Relaxed surfaces of AgLiGa2O4 (P-3m1)

Miller indices refer to the conventional cell with roughly a = 3.0 Å, c = 11.0 Å. A slab's termination, or an adsorbate's site, needn't be the most stable one. Unless it was free, the lattice is the bulk crystal's, which may come from another functional.

A (01-12) slab (5 Ag, 10 Ga, 5 Li and 20 O atoms), relaxed in r2SCAN:
40
Lattice="2.9462 0 0 0 12.1423 0 0 0 25.4305" pbc="T T F"
O 0 1.939 7.265
Ga 1.473 3.031 7.745
O 0 4.443 7.956
Ag 0 12.105 8.013
Li 1.473 6.007 8.105
O 0 7.571 8.299
Ga 1.473 8.74 8.66
O 0 10.109 8.8
O 1.473 2.979 9.684
Ga 0 4.264 9.948
O 1.473 5.6 10.247
Ag 1.473 1.022 10.401
Li 0 7.087 10.445
O 1.473 8.654 10.612
Ga 0 9.99 10.852
O 1.473 11.233 11.186
O 0 4.098 11.928
Ga 1.473 5.36 12.256
O 0 6.684 12.559
Ag 0 2.145 12.715
Li 1.473 8.216 12.715
O 0 9.748 12.871
Ga 1.473 11.071 13.175
O 0 0.191 13.503
O 1.473 5.199 14.245
Ga 0 6.441 14.579
O 1.473 7.777 14.819
Ag 1.473 3.267 15.029
Li 0 9.345 14.985
O 1.473 10.832 15.183
Ga 0 0.025 15.482
O 1.473 1.31 15.746
O 0 6.323 16.63
Ga 1.473 7.692 16.77
O 0 8.861 17.131
Li 1.473 10.425 17.326
Ag 0 4.326 17.417
O 0 11.989 17.475
Ga 1.473 1.259 17.685
O 0 2.35 18.166

A (01-11) slab (10 Ag, 20 Ga, 10 Li and 40 O atoms), relaxed in r2SCAN:
80
Lattice="5.8925 0 0 -1.4731 11.3095 0 0 0 26.8287" pbc="T T F"
Li 0 5.612 7.486
O 1.411 6.852 7.783
O 4.481 6.852 7.783
O 0.001 2.049 7.977
O 2.947 2.038 7.971
Ga 2.946 7.794 8.323
Ga -0.001 7.977 8.389
Ag 1.479 11.279 8.376
Ag 4.415 11.285 8.371
Ga 1.484 2.988 8.687
Ga 4.41 2.988 8.688
O 1.494 9.206 8.801
O 4.398 9.209 8.799
O 0 4.377 9.077
O 2.946 4.325 9.2
Li 1.529 5.81 9.631
Li 4.366 5.811 9.633
O 2.947 7.361 10.233
O -0.001 7.402 10.264
O 1.454 2.576 10.567
O 4.439 2.574 10.567
Ga 1.479 8.629 10.756
Ga 4.413 8.63 10.755
Ag 1.467 0.516 10.929
Ag 4.425 0.511 10.927
Ga 0.001 3.786 11.11
Ga 2.946 3.775 11.106
O -0.001 9.788 11.351
O 2.946 9.777 11.351
O 1.465 5.02 11.642
O 4.428 5.02 11.639
Li 0.003 6.517 12.155
Li 2.944 6.513 12.17
O 1.476 7.979 12.691
O 4.416 7.981 12.697
O 0 3.219 13.003
O 2.947 3.219 12.994
Ga 0.001 9.211 13.248
Ga 2.945 9.209 13.255
Ag -0.001 1.152 13.418
Ag 2.947 1.151 13.41
Ga 1.472 4.401 13.581
Ga 4.421 4.403 13.574
O 1.473 10.393 13.826
O 4.419 10.393 13.835
O -0.003 5.633 14.138
O 2.949 5.631 14.132
Li 1.471 7.095 14.674
Li 4.422 7.099 14.658
O 0.008 8.592 15.187
O 2.938 8.592 15.19
O 1.474 3.824 15.478
O 4.419 3.835 15.478
Ga 1.473 9.826 15.719
Ga 4.419 9.837 15.722
Ag 1.479 1.787 15.9
Ag 4.413 1.792 15.901
Ga -0.006 4.983 16.072
Ga 2.953 4.982 16.073
O 0.019 11.036 16.262
O 2.926 11.038 16.261
O 1.474 6.21 16.564
O 4.419 6.251 16.595
Li -0.056 7.803 17.198
Li 3 7.801 17.196
O 4.419 9.288 17.629
O 1.473 9.236 17.752
O -0.021 4.406 18.028
O 2.967 4.404 18.03
Ga -0.011 10.624 18.142
Ga 2.955 10.624 18.141
Ga 1.474 5.635 18.439
Ag -0.006 2.333 18.453
Ag 2.951 2.327 18.458
Ga 4.419 5.818 18.506
O -0.001 0.265 18.857
O 2.945 0.254 18.852
O 0.062 6.76 19.045
O 2.884 6.76 19.046
Li 1.474 8 19.343

A (01-13) slab (10 Ag, 20 Ga, 10 Li and 40 O atoms), relaxed in r2SCAN:
80
Lattice="5.8925 0 0 -1.4731 13.4159 0 0 0 24.8773" pbc="T T F"
Ag -0.002 0.03 7.461
O 1.47 3.26 8.067
O 4.416 3.263 8.066
O 4.421 8.943 8.239
Li 0.023 7.432 8.295
Li 2.947 7.436 8.297
O 1.476 8.877 8.259
O 1.474 11.466 8.299
O 4.421 11.488 8.292
Ga -0.003 4.429 8.4
Ga 2.942 4.435 8.394
O 1.468 5.821 8.379
O 4.414 5.828 8.378
Ga 0.027 10.152 8.397
Ga 2.923 10.153 8.397
Ag 1.497 1.511 9.217
Ag 4.394 1.513 9.217
Ga 1.474 11.823 10.225
O -0.003 4.665 10.319
O 2.944 4.665 10.316
O -0.009 10.432 10.343
O 2.958 10.432 10.343
Ga 4.421 11.789 10.293
Ga 1.47 5.995 10.387
Ga 4.417 5.995 10.384
Li 1.475 8.856 10.427
Li 4.422 8.867 10.416
O -0.004 13.135 10.354
O 2.953 13.135 10.354
O -0.004 7.335 10.474
O 2.947 7.335 10.474
Ag 0 2.892 11.405
Ag 2.945 2.898 11.407
O 1.474 11.931 12.283
O 4.42 11.926 12.305
O 1.472 6.139 12.365
O 4.418 6.132 12.366
Li 0 10.347 12.439
Li 2.946 10.347 12.439
Ga 0.005 13.26 12.363
Ga 2.943 13.26 12.363
O 0.001 1.14 12.512
O 2.948 1.147 12.512
Ga -0.005 7.434 12.515
Ga 2.949 7.434 12.515
O 1.472 8.769 12.573
O 4.418 8.764 12.594
Ag 1.473 4.387 13.472
Ag 4.421 4.381 13.47
Li 4.417 11.839 14.45
O 0.004 13.36 14.404
O 2.946 13.36 14.404
Ga 0.003 1.284 14.49
Ga 2.949 1.284 14.493
O 0.004 7.56 14.523
O 2.94 7.56 14.523
O 0.009 10.263 14.534
O 2.935 10.263 14.534
Li 1.47 11.828 14.461
O 1.476 2.614 14.559
O 4.422 2.614 14.562
Ga 1.472 8.906 14.584
Ga 4.418 8.872 14.652
Ag -0.024 5.767 15.66
Ag 2.972 5.766 15.66
O 0.006 1.458 16.498
O 2.952 1.451 16.499
Ga 1.476 2.85 16.477
Ga 4.423 2.844 16.483
Ga -0.027 10.542 16.48
Ga 2.97 10.542 16.48
O 1.472 9.206 16.585
O 4.418 9.229 16.579
O 1.471 11.752 16.639
O 4.417 11.818 16.618
Li -0.023 13.263 16.582
Li 2.945 13.259 16.58
O 0.003 4.019 16.81
O 2.949 4.016 16.811
Ag 1.475 7.249 17.417

A (01-14) slab (12 Ag, 24 Ga, 12 Li and 48 O atoms), relaxed in r2SCAN:
96
Lattice="5.8925 0 0 0 15.0186 0 0 0 25.631" pbc="T T F"
Li 0 3.612 7.297
Ag 0 11.664 7.445
O 1.427 2.377 7.517
O 4.466 2.377 7.517
O 1.492 14.835 7.589
O 4.401 14.835 7.589
Ga 2.946 1.085 7.711
Ga 0 0.975 7.789
O 2.946 9.828 8.579
O 0 9.852 8.572
O 0 7.316 8.831
Ga 1.496 8.544 8.847
Ga 4.397 8.544 8.847
O 2.946 7.259 8.881
Ag 1.511 13.316 9.012
Ag 4.381 13.316 9.012
Li 1.519 5.865 9.178
Li 4.373 5.865 9.178
O 0 4.245 9.284
O 2.946 4.259 9.407
Ga 1.491 2.902 9.457
Ga 4.402 2.902 9.457
O 0 1.566 9.631
O 2.946 1.572 9.587
O 1.47 11.734 10.41
O 4.422 11.734 10.41
Ga 0 10.401 10.523
Ga 2.946 10.422 10.451
O 1.464 9.057 10.74
O 4.429 9.057 10.74
Ag 2.946 0.005 10.966
Li 0 7.515 11.037
Li 2.946 7.501 11.036
Ag 0 15.01 10.98
Ga 0 4.622 11.35
O 1.466 5.982 11.257
O 4.427 5.982 11.257
O 1.458 3.311 11.406
O 4.434 3.311 11.406
Ga 2.946 4.61 11.357
O 0 13.446 12.339
O 2.946 13.457 12.34
Ga 1.475 12.14 12.376
Ga 4.417 12.14 12.376
O 0 10.802 12.49
O 2.946 10.805 12.478
Ag 1.465 1.734 12.816
Ag 4.428 1.734 12.816
Li 1.495 9.243 12.816
Li 4.397 9.243 12.816
O 0 7.684 13.141
O 2.946 7.681 13.153
O 0 5.041 13.292
O 2.946 5.03 13.291
Ga 1.475 6.346 13.255
Ga 4.417 6.346 13.255
O 1.458 0.157 14.225
O 4.434 0.157 14.225
Ga 0 13.865 14.281
Ga 2.946 13.877 14.274
O 1.466 12.505 14.374
O 4.427 12.505 14.374
Li 0 10.971 14.595
Li 2.946 10.986 14.595
Ag 0 3.477 14.652
Ag 2.946 3.462 14.665
O 1.464 9.429 14.891
O 4.429 9.429 14.891
Ga 0 8.085 15.108
O 1.47 6.753 15.221
O 4.422 6.753 15.221
Ga 2.946 8.064 15.18
O 0 1.901 16
O 2.946 1.896 16.044
Ga 1.491 0.566 16.174
Ga 4.402 0.566 16.174
O 2.946 14.227 16.224
O 0 14.241 16.347
Li 1.519 12.622 16.453
Li 4.373 12.622 16.453
Ag 1.511 5.17 16.619
Ag 4.381 5.17 16.619
Ga 1.496 9.943 16.784
Ga 4.397 9.943 16.784
O 0 11.17 16.8
O 2.946 11.227 16.75
O 0 8.634 17.059
O 2.946 8.659 17.052
Ga 0 2.493 17.842
Ga 2.946 2.383 17.92
O 1.492 3.652 18.042
O 4.401 3.652 18.042
O 1.427 1.091 18.114
O 4.466 1.091 18.114
Ag 0 6.823 18.186
Li 0 14.875 18.334
